Relaxed structures from a DFT study of H2S adsorbed on GaN(0001), with H on three in four of the top Ga atoms

They can include metastable forms and reference structures, such as a clean host or a free molecule. Learned potentials proposed many of the starting structures, and made any amorphous part.

A slab (Ga48H20N48S), relaxed in r2SCAN+rVV10 with the first 57 atoms held:
117
Lattice="11.0056 0 0 -5.5028 9.5311 0 0 0 28" pbc="T T F"
H 1.828 0.011 5
H -0.904 1.589 5
H 1.828 3.166 5
H 7.331 3.188 5
H 4.598 4.766 5
H 7.331 6.343 5
H 1.828 6.365 5
H -0.904 7.943 5
H 1.828 9.52 5
N 7.339 0.003 6.02
N 4.586 1.589 5.953
N 10.085 1.589 6.02
N 1.836 3.18 6.02
N 7.339 3.174 6.02
N -0.917 4.766 5.953
N 4.582 4.766 6.02
N -3.667 6.357 6.02
N 1.836 6.351 6.02
N -0.921 7.943 6.02
N 4.586 7.943 5.953
N -3.667 9.528 6.02
Ga 3.708 0.068 6.603
Ga 0.917 1.589 6.64
Ga 6.341 1.589 6.603
Ga 3.708 3.109 6.603
Ga -1.795 3.245 6.603
Ga 0.839 4.766 6.603
Ga 6.42 4.766 6.64
Ga -1.795 6.286 6.603
Ga 3.708 6.422 6.603
Ga 0.917 7.943 6.64
Ga 6.341 7.943 6.603
Ga 3.708 9.463 6.603
N 3.668 0 8.559
N 9.171 0 8.559
N 0.917 1.589 8.559
N 6.42 1.589 8.559
N -1.834 3.177 8.559
N 3.668 3.177 8.559
N 0.917 4.766 8.559
N 6.42 4.766 8.559
N -1.834 6.354 8.559
N 3.668 6.354 8.559
N -4.586 7.943 8.559
N 0.917 7.943 8.559
Ga 1.834 0 9.197
Ga 7.337 0 9.197
Ga -0.917 1.589 9.197
Ga 4.586 1.589 9.197
Ga 1.834 3.177 9.197
Ga 7.337 3.177 9.197
Ga -0.917 4.766 9.197
Ga 4.586 4.766 9.197
Ga -3.668 6.354 9.197
Ga 1.834 6.354 9.197
Ga -0.917 7.943 9.197
Ga 4.586 7.943 9.197
N 1.834 0.009 11.133
N 7.33 0.004 11.135
N -0.908 1.589 11.132
N 4.587 1.594 11.137
N 1.84 3.168 11.134
N 7.326 3.178 11.134
N 4.591 4.757 11.135
N 7.332 6.346 11.135
N 1.833 6.359 11.133
N -0.913 7.95 11.144
N -0.917 4.763 11.167
N 4.586 7.942 11.164
Ga 3.665 0.022 11.787
Ga 9.155 0.028 11.768
Ga 0.921 1.592 11.823
Ga 6.411 1.593 11.815
Ga 9.147 3.146 11.771
Ga 3.673 3.173 11.818
Ga 0.953 4.757 11.769
Ga 6.415 4.758 11.825
Ga 3.66 6.321 11.771
Ga -1.851 6.373 11.754
Ga -4.555 7.948 11.769
Ga 0.929 7.948 11.797
N 3.657 0.007 13.72
N 9.165 0.023 13.729
N 0.92 1.589 13.738
N 6.425 1.591 13.739
N 3.667 3.182 13.74
N 9.161 3.151 13.73
N 0.945 4.769 13.73
N 6.419 4.765 13.739
N 3.65 6.336 13.734
N -1.848 6.364 13.745
N -4.564 7.938 13.731
N 0.926 7.946 13.731
Ga -0.909 4.746 13.997
Ga 4.583 7.942 14
Ga -0.911 7.968 14.258
Ga 4.589 1.606 14.428
Ga 1.831 0.02 14.464
Ga 7.332 0.02 14.456
Ga -0.885 1.59 14.487
Ga 1.851 3.155 14.485
Ga 7.316 3.18 14.485
Ga 4.596 4.744 14.485
Ga 7.301 6.326 14.487
Ga 1.828 6.365 14.471
H 4.56 1.515 16.004
H 10.077 1.578 16.036
H 1.801 3.202 16.034
H 7.369 3.189 16.034
H 4.58 4.807 16.034
H -3.643 6.385 16.036
H 1.788 6.381 16.028
H -3.636 9.487 16.02
H 1.859 9.485 16.017
H -1.078 9.459 16.604
S -0.942 8.093 16.712
H 0.406 8.197 16.774
